Relaxed structures: P-3m1 CaO2H2(0001) on P-3m1 CaZn2As2(0001)

4 cells of CaO2H2(0001) on 3 of CaZn2As2(0001), with [2-1-10] along [1-100]; the film is strained by +0.2% and +0.2% in the plane and −0.1% along its normal. The learned potential PET-MAD placed the film on the substrate, for up to three pairs of terminations. DFT then relaxed up to 6 Å on each side of the interface, with the rest of the substrate held and the rest of the film rigid, and the same atoms of each slab alone.

The interface (24 As, 28 Ca, 32 H, 32 O and 24 Zn atoms), relaxed in r2SCAN+rVV10:
140
Lattice="0 7.1596 0 -6.2004 -3.5798 0 0 0 60.48" pbc="T T F"
Zn -4.133 -2.385 7.363
Zn -2.067 1.195 7.363
Zn 0 4.774 7.363
As -2.07 -1.192 7.736
As -4.136 2.387 7.736
As -0.003 2.387 7.736
Ca -6.198 -3.575 9.676
Ca -4.131 0.005 9.676
Ca -2.064 3.585 9.676
As -4.134 -2.386 11.477
As -2.067 1.194 11.477
As 0 4.773 11.477
Zn -2.067 -1.193 12.244
Zn -4.134 2.386 12.244
Zn 0 2.386 12.244
Zn -4.134 -2.386 14.059
Zn -2.067 1.193 14.059
Zn 0 4.773 14.059
As -2.067 -1.193 14.831
As -4.134 2.386 14.831
As 0 2.386 14.831
Ca -4.134 0 16.633
Ca 0 0 16.633
Ca -2.067 3.58 16.633
As -4.134 -2.386 18.435
As -2.067 1.193 18.435
As 0 4.773 18.435
Zn -2.067 -1.193 19.207
Zn -4.134 2.386 19.207
Zn 0 2.386 19.207
Zn -4.134 -2.386 21.021
Zn -2.067 1.193 21.021
Zn 0 4.773 21.021
As -2.067 -1.193 21.794
As -4.134 2.386 21.794
As 0 2.386 21.794
Ca -4.134 0 23.596
Ca 0 0 23.596
Ca -2.067 3.58 23.596
As -4.134 -2.386 25.398
As -2.067 1.193 25.398
As 0 4.773 25.398
Zn -2.067 -1.193 26.17
Zn -4.134 2.386 26.17
Zn 0 2.386 26.17
Zn -4.134 -2.386 27.984
Zn -2.067 1.193 27.984
Zn 0 4.773 27.984
As -4.133 2.388 28.742
As -2.067 -1.193 28.756
As 0 2.389 28.755
Ca -6.176 3.573 30.549
Ca -4.135 0.034 30.552
Ca -2.092 3.568 30.555
As -6.172 1.22 32.448
As -2.089 1.211 32.437
As -4.142 4.763 32.464
Zn -2.059 -1.189 32.777
Zn -0.009 2.402 32.802
Zn -4.143 2.431 33.272
H -3.888 -1.297 34.711
H -0.895 0.548 34.687
H -0.662 4.236 34.782
H -3.274 1.378 35.034
O -3.804 2.138 35.333
O -0.762 0.518 35.645
O -3.802 -1.183 35.669
O -0.761 4.1 35.735
Ca -4.845 4.082 36.593
Ca -4.909 0.493 36.813
Ca -1.727 2.317 36.789
Ca -1.771 5.905 36.805
O -5.87 -1.351 37.881
O -2.822 0.557 37.921
O -5.85 2.36 37.866
O -2.846 4.07 37.859
H -5.849 -1.397 38.843
H -5.795 2.425 38.826
H -2.939 4.044 38.818
H -2.819 0.571 38.885
H -3.826 -1.262 39.392
H -0.75 0.512 39.392
H -3.828 2.281 39.392
H -0.753 4.113 39.393
O -3.838 -1.27 40.355
O -0.738 0.519 40.355
O -3.838 2.309 40.355
O -0.738 4.099 40.355
Ca -4.871 0.519 41.501
Ca -1.771 2.309 41.501
Ca -4.871 4.099 41.501
Ca -1.771 5.889 41.501
O -5.904 -1.272 42.646
O -2.804 0.518 42.646
O -5.904 2.308 42.646
O -2.804 4.098 42.646
H -5.904 -1.273 43.612
H -2.803 0.517 43.612
H -5.904 2.307 43.612
H -2.803 4.096 43.612
H -3.839 -1.269 44.114
H -0.739 0.52 44.114
H -3.839 2.31 44.114
H -0.739 4.1 44.114
O -3.838 -1.27 45.081
O -0.738 0.519 45.081
O -3.838 2.309 45.081
O -0.738 4.099 45.081
Ca -4.871 0.519 46.227
Ca -1.771 2.309 46.227
Ca -4.871 4.099 46.227
Ca -1.771 5.889 46.227
O -5.904 -1.272 47.371
O -2.804 0.518 47.371
O -5.904 2.308 47.371
O -2.804 4.098 47.371
H -5.906 -1.272 48.333
H -2.805 0.518 48.333
H -5.906 2.308 48.333
H -2.805 4.098 48.333
H -3.843 -1.272 48.914
H -0.743 0.518 48.914
H -3.843 2.307 48.914
H -0.743 4.097 48.914
O -3.839 -1.269 49.875
O -0.739 0.52 49.875
O -3.839 2.31 49.875
O -0.739 4.1 49.875
Ca -4.872 0.521 51.022
Ca -1.772 2.311 51.022
Ca -4.872 4.101 51.022
Ca -1.772 5.89 51.022
O -5.908 -1.271 52.152
O -2.807 0.519 52.152
O -5.908 2.309 52.152
O -2.807 4.098 52.152
H -5.901 -1.271 53.11
H -2.8 0.519 53.11
H -5.901 2.309 53.11
H -2.8 4.099 53.11

The strained slab of P-3m1 CaO2H2(0001) alone (16 Ca, 32 H and 32 O atoms), relaxed in r2SCAN+rVV10:
80
Lattice="0 7.1596 0 -6.2004 -3.5798 0 0 0 32" pbc="T T F"
H -3.826 -1.268 6.766
H -0.731 0.523 6.767
H -3.828 2.312 6.766
H -0.73 4.1 6.767
O -3.833 -1.262 7.725
O -0.734 0.528 7.725
O -3.833 2.318 7.725
O -0.734 4.107 7.725
Ca -4.867 0.527 8.857
Ca -1.767 2.317 8.859
Ca -4.867 4.107 8.857
Ca -1.766 5.897 8.858
O -5.9 -1.262 9.998
O -2.8 0.528 9.998
O -5.9 2.318 9.997
O -2.801 4.108 9.998
H -5.9 -1.271 10.961
H -2.805 0.524 10.961
H -5.9 2.313 10.961
H -2.798 4.105 10.961
H -3.843 -1.27 11.528
H -0.747 0.518 11.528
H -3.842 2.313 11.528
H -0.739 4.098 11.528
O -3.847 -1.267 12.492
O -0.747 0.523 12.492
O -3.847 2.313 12.492
O -0.747 4.103 12.492
Ca -4.88 0.523 13.638
Ca -1.78 2.313 13.638
Ca -4.88 4.103 13.638
Ca -1.78 5.893 13.638
O -5.913 -1.269 14.782
O -2.813 0.521 14.782
O -5.913 2.311 14.782
O -2.813 4.101 14.782
H -5.912 -1.27 15.749
H -2.812 0.52 15.749
H -5.912 2.31 15.749
H -2.812 4.1 15.749
H -3.848 -1.266 16.251
H -0.747 0.524 16.251
H -3.848 2.314 16.251
H -0.747 4.104 16.251
O -3.847 -1.267 17.218
O -0.747 0.523 17.218
O -3.847 2.313 17.218
O -0.747 4.103 17.218
Ca -4.88 0.523 18.363
Ca -1.78 2.313 18.363
Ca -4.88 4.103 18.363
Ca -1.78 5.893 18.363
O -5.913 -1.269 19.508
O -2.813 0.521 19.508
O -5.913 2.311 19.508
O -2.813 4.101 19.508
H -5.915 -1.268 20.47
H -2.814 0.522 20.47
H -5.915 2.311 20.47
H -2.814 4.101 20.47
H -3.852 -1.269 21.051
H -0.751 0.521 21.051
H -3.852 2.311 21.051
H -0.751 4.101 21.051
O -3.848 -1.266 22.012
O -0.748 0.524 22.012
O -3.848 2.314 22.012
O -0.748 4.104 22.012
Ca -4.881 0.524 23.159
Ca -1.781 2.314 23.159
Ca -4.881 4.104 23.159
Ca -1.781 5.894 23.159
O -5.916 -1.268 24.289
O -2.816 0.522 24.289
O -5.916 2.312 24.289
O -2.816 4.102 24.289
H -5.91 -1.267 25.247
H -2.809 0.522 25.247
H -5.91 2.312 25.247
H -2.809 4.102 25.247
